Relaxed structures from a DFT study of the ligand transfer O* + Hhfac → O-H* + hfac*, which hands hfac to a top Cu atom (originally bonded to 1 O) on bare Cu2O(111)

They can include metastable forms and reference structures, such as a clean host or a free molecule. Learned potentials proposed many of the starting structures, and made any amorphous part.

A slab (C5Cu64F6H2O34), relaxed in r2SCAN+rVV10 with the first 48 atoms held:
111
Lattice="11.9648 0 0 -5.9824 10.3618 0 0 0 27.5" pbc="T T F"
O 3.5 1.739 6
O 9.482 1.739 6
O 0.509 6.92 6
O 6.491 6.92 6
Cu -1.04 2.603 6.627
Cu 4.942 2.603 6.627
Cu -4.031 7.784 6.627
Cu 1.951 7.784 6.627
Cu 3.378 0.077 6.687
Cu 9.361 0.077 6.687
Cu 2.124 2.662 6.716
Cu 8.107 2.662 6.716
Cu 0.387 5.258 6.687
Cu 6.369 5.258 6.687
Cu -0.867 7.843 6.716
Cu 5.116 7.843 6.716
O 0.505 3.472 7.111
O 6.487 3.472 7.111
O -2.486 8.653 7.111
O 3.496 8.653 7.111
Cu -2.011 4.684 7.224
Cu 3.971 4.684 7.224
Cu -5.002 9.865 7.224
Cu 0.98 9.865 7.224
O -0.15 0.395 8.472
O 5.833 0.395 8.472
O -3.141 5.576 8.472
O 2.841 5.576 8.472
Cu 0.05 3.676 8.914
Cu 6.032 3.676 8.914
Cu -2.941 8.857 8.914
Cu 3.041 8.857 8.914
Cu 1.334 1.229 9.211
Cu 4.325 1.218 9.158
Cu 7.316 1.229 9.211
Cu 10.307 1.218 9.158
Cu -1.658 6.41 9.211
Cu 1.334 6.399 9.158
Cu 4.325 6.41 9.211
Cu 7.316 6.399 9.158
Cu 2.772 3.872 9.252
Cu 8.754 3.872 9.252
Cu -0.219 9.053 9.252
Cu 5.763 9.053 9.252
O 2.842 2.11 9.836
O 8.824 2.11 9.836
O -0.149 7.291 9.836
O 5.833 7.291 9.836
O 5.626 3.982 10.703
O -3.224 8.986 10.748
O 2.642 9.046 10.721
O -0.208 3.778 10.754
Cu 4.244 9.847 11.237
Cu 7.241 4.698 11.28
Cu -1.736 9.962 11.303
Cu -0.181 2.047 11.404
Cu 5.632 2.282 11.434
Cu -1.697 4.633 11.435
Cu -3.174 7.241 11.371
Cu 1.192 9.991 11.385
Cu 1.229 4.697 11.492
Cu 4.147 4.818 11.454
Cu 2.622 7.359 11.486
Cu -4.718 9.824 11.456
Cu 2.788 2.003 11.664
Cu 8.524 2.209 11.655
Cu -0.314 7.191 11.662
Cu 5.543 7.452 11.656
O 5.701 0.544 12.034
O 8.764 5.504 12.026
O 11.712 0.324 12.053
O 2.659 5.653 12.203
Cu 10.422 0.598 13.407
Cu 7.556 5.978 13.406
O 2.764 1.883 13.501
O 8.166 2.434 13.469
O -0.495 7.085 13.498
O 5.158 7.762 13.456
Cu -0.82 10.042 13.634
Cu 1.153 2.756 13.706
Cu -0.382 5.263 13.706
Cu 9.878 2.95 13.844
Cu 4.072 3.144 13.822
Cu 2.713 0.085 13.893
Cu 6.736 3.535 13.856
Cu 5.233 5.987 13.947
Cu -2.051 7.972 13.941
Cu 0.85 8.262 13.94
Cu 6.88 8.266 13.892
Cu 3.606 8.655 13.903
Cu 8.121 0.664 13.99
Cu 2.341 5.319 13.99
O -0.417 3.516 14.388
O 5.26 4.301 14.541
O -3.514 8.797 14.581
O 2.104 9.35 14.629
H -0.341 3.571 15.418
O 1.711 4.946 15.688
F 3.487 6.894 16.237
O -0.503 3.503 16.875
C 1.966 5.193 16.905
C 3.243 5.99 17.211
F 4.298 5.168 17.266
C 0.068 3.954 17.883
C 1.219 4.757 17.986
F 3.173 6.655 18.366
H 1.545 5.044 18.973
C -0.627 3.545 19.201
F -1.888 3.999 19.209
F -0.668 2.209 19.297
F -0.016 4.016 20.297

A slab (C5Cu64F6H2O34), relaxed in r2SCAN+rVV10 with the first 48 atoms held:
111
Lattice="11.9648 0 0 -5.9824 10.3618 0 0 0 27.5" pbc="T T F"
O 3.5 1.739 6
O 9.482 1.739 6
O 0.509 6.92 6
O 6.491 6.92 6
Cu -1.04 2.603 6.627
Cu 4.942 2.603 6.627
Cu -4.031 7.784 6.627
Cu 1.951 7.784 6.627
Cu 3.378 0.077 6.687
Cu 9.361 0.077 6.687
Cu 2.124 2.662 6.716
Cu 8.107 2.662 6.716
Cu 0.387 5.258 6.687
Cu 6.369 5.258 6.687
Cu -0.867 7.843 6.716
Cu 5.116 7.843 6.716
O 0.505 3.472 7.111
O 6.487 3.472 7.111
O -2.486 8.653 7.111
O 3.496 8.653 7.111
Cu -2.011 4.684 7.224
Cu 3.971 4.684 7.224
Cu -5.002 9.865 7.224
Cu 0.98 9.865 7.224
O -0.15 0.395 8.472
O 5.833 0.395 8.472
O -3.141 5.576 8.472
O 2.841 5.576 8.472
Cu 0.05 3.676 8.914
Cu 6.032 3.676 8.914
Cu -2.941 8.857 8.914
Cu 3.041 8.857 8.914
Cu 1.334 1.229 9.211
Cu 4.325 1.218 9.158
Cu 7.316 1.229 9.211
Cu 10.307 1.218 9.158
Cu -1.658 6.41 9.211
Cu 1.334 6.399 9.158
Cu 4.325 6.41 9.211
Cu 7.316 6.399 9.158
Cu 2.772 3.872 9.252
Cu 8.754 3.872 9.252
Cu -0.219 9.053 9.252
Cu 5.763 9.053 9.252
O 2.842 2.11 9.836
O 8.824 2.11 9.836
O -0.149 7.291 9.836
O 5.833 7.291 9.836
O -0.208 3.737 10.746
O 5.615 3.996 10.712
O 2.632 9.074 10.719
O -3.161 8.97 10.756
Cu 7.213 4.713 11.322
Cu 4.234 9.846 11.266
Cu -1.702 9.984 11.315
Cu -0.151 2 11.391
Cu -1.685 4.6 11.448
Cu 4.128 4.823 11.45
Cu -3.135 7.22 11.361
Cu -4.664 9.795 11.439
Cu 1.191 10.028 11.397
Cu 5.62 2.312 11.471
Cu 1.219 4.681 11.463
Cu 2.62 7.381 11.467
Cu 2.759 1.969 11.662
Cu 8.582 2.231 11.659
Cu -0.29 7.136 11.663
Cu 5.582 7.469 11.654
O 11.751 0.257 12.019
O 8.765 5.48 12.011
O 5.711 0.581 12.077
O 2.633 5.665 12.162
Cu 10.573 0.646 13.449
O 2.754 1.815 13.498
O 8.273 2.459 13.48
Cu 7.714 6.026 13.468
O -0.409 6.992 13.502
O 5.274 7.784 13.464
Cu -0.749 9.942 13.615
Cu 4.071 3.073 13.742
Cu 1.15 2.683 13.785
Cu 10.007 2.959 13.849
Cu 6.835 3.527 13.845
Cu -0.292 5.174 13.786
Cu 2.782 0.02 13.908
Cu 8.221 0.671 13.941
Cu 5.313 6.016 13.932
Cu 0.937 8.194 13.891
Cu 6.987 8.254 13.944
Cu 3.695 8.655 13.872
Cu 2.488 5.479 13.988
Cu -1.955 7.877 13.977
O -0.338 3.476 14.398
O 5.28 4.268 14.528
O 2.166 9.342 14.538
O -3.394 8.737 14.632
H 5.165 4.223 15.563
O 2.907 5.198 15.752
F 0.23 5.468 16.622
F 1.298 7.354 16.57
O 5.215 4.013 16.993
C 2.572 5.405 16.955
C 1.249 6.149 17.174
C 4.54 4.342 17.986
C 3.304 5.012 18.062
F 0.96 6.35 18.459
H 2.904 5.224 19.039
C 5.2 3.926 19.32
F 5.338 2.594 19.361
F 6.42 4.472 19.415
F 4.5 4.298 20.401

A slab (C5Cu64F6H2O34), relaxed in r2SCAN+rVV10 with the first 48 atoms held:
111
Lattice="11.9648 0 0 -5.9824 10.3618 0 0 0 27.5" pbc="T T F"
O 3.5 1.739 6
O 9.482 1.739 6
O 0.509 6.92 6
O 6.491 6.92 6
Cu -1.04 2.603 6.627
Cu 4.942 2.603 6.627
Cu -4.031 7.784 6.627
Cu 1.951 7.784 6.627
Cu 3.378 0.077 6.687
Cu 9.361 0.077 6.687
Cu 2.124 2.662 6.716
Cu 8.107 2.662 6.716
Cu 0.387 5.258 6.687
Cu 6.369 5.258 6.687
Cu -0.867 7.843 6.716
Cu 5.116 7.843 6.716
O 0.505 3.472 7.111
O 6.487 3.472 7.111
O -2.486 8.653 7.111
O 3.496 8.653 7.111
Cu -2.011 4.684 7.224
Cu 3.971 4.684 7.224
Cu -5.002 9.865 7.224
Cu 0.98 9.865 7.224
O -0.15 0.395 8.472
O 5.833 0.395 8.472
O -3.141 5.576 8.472
O 2.841 5.576 8.472
Cu 0.05 3.676 8.914
Cu 6.032 3.676 8.914
Cu -2.941 8.857 8.914
Cu 3.041 8.857 8.914
Cu 1.334 1.229 9.211
Cu 4.325 1.218 9.158
Cu 7.316 1.229 9.211
Cu 10.307 1.218 9.158
Cu -1.658 6.41 9.211
Cu 1.334 6.399 9.158
Cu 4.325 6.41 9.211
Cu 7.316 6.399 9.158
Cu 2.772 3.872 9.252
Cu 8.754 3.872 9.252
Cu -0.219 9.053 9.252
Cu 5.763 9.053 9.252
O 2.842 2.11 9.836
O 8.824 2.11 9.836
O -0.149 7.291 9.836
O 5.833 7.291 9.836
O -0.212 3.772 10.747
O 5.6 4.027 10.697
O 2.646 8.983 10.73
O -3.202 9.009 10.752
Cu 4.238 9.816 11.231
Cu 7.221 4.726 11.285
Cu -1.71 9.983 11.304
Cu -0.185 2.04 11.386
Cu 5.644 2.319 11.409
Cu -1.692 4.647 11.423
Cu -3.164 7.261 11.369
Cu 1.213 9.971 11.374
Cu 1.211 4.67 11.533
Cu 4.111 4.815 11.506
Cu 2.621 7.297 11.516
Cu -4.704 9.837 11.454
Cu 2.836 2.048 11.666
Cu 8.517 2.229 11.653
Cu -0.306 7.22 11.661
Cu 5.59 7.474 11.658
O 11.706 0.32 12.029
O 5.742 0.576 11.996
O 8.765 5.515 12.003
O 2.609 5.607 12.298
Cu 10.404 0.631 13.361
Cu 7.619 6.032 13.416
O 2.834 1.954 13.505
O 8.143 2.469 13.466
O -0.463 7.124 13.493
O 5.249 7.839 13.451
Cu -0.324 5.273 13.571
Cu -0.752 10.106 13.621
Cu 1.177 2.729 13.655
Cu 9.853 2.968 13.847
Cu 4.129 3.221 13.845
Cu 2.784 0.158 13.91
Cu 6.752 3.605 13.886
Cu -1.996 8.042 13.946
Cu 0.889 8.299 13.926
Cu 6.964 8.335 13.905
Cu 3.655 8.687 13.883
Cu 8.121 0.702 13.997
Cu 5.31 6.071 13.982
Cu 2.618 6.054 14.108
O -0.404 3.49 14.319
O 5.292 4.387 14.587
O -3.442 8.876 14.609
O 2.145 9.388 14.626
H -0.211 3.801 15.234
O 0.757 5.215 15.79
O 3.146 6.714 15.783
F -1.888 6.028 16.165
C 0.429 6.077 16.643
C 2.523 7.323 16.695
F 4.369 8.829 16.704
C 1.21 7.13 17.12
C -0.999 5.911 17.185
C 3.367 8.358 17.458
F -1.161 4.677 17.691
H 0.809 7.783 17.88
F 2.636 9.399 17.875
F -1.339 6.796 18.12
F 3.916 7.784 18.544
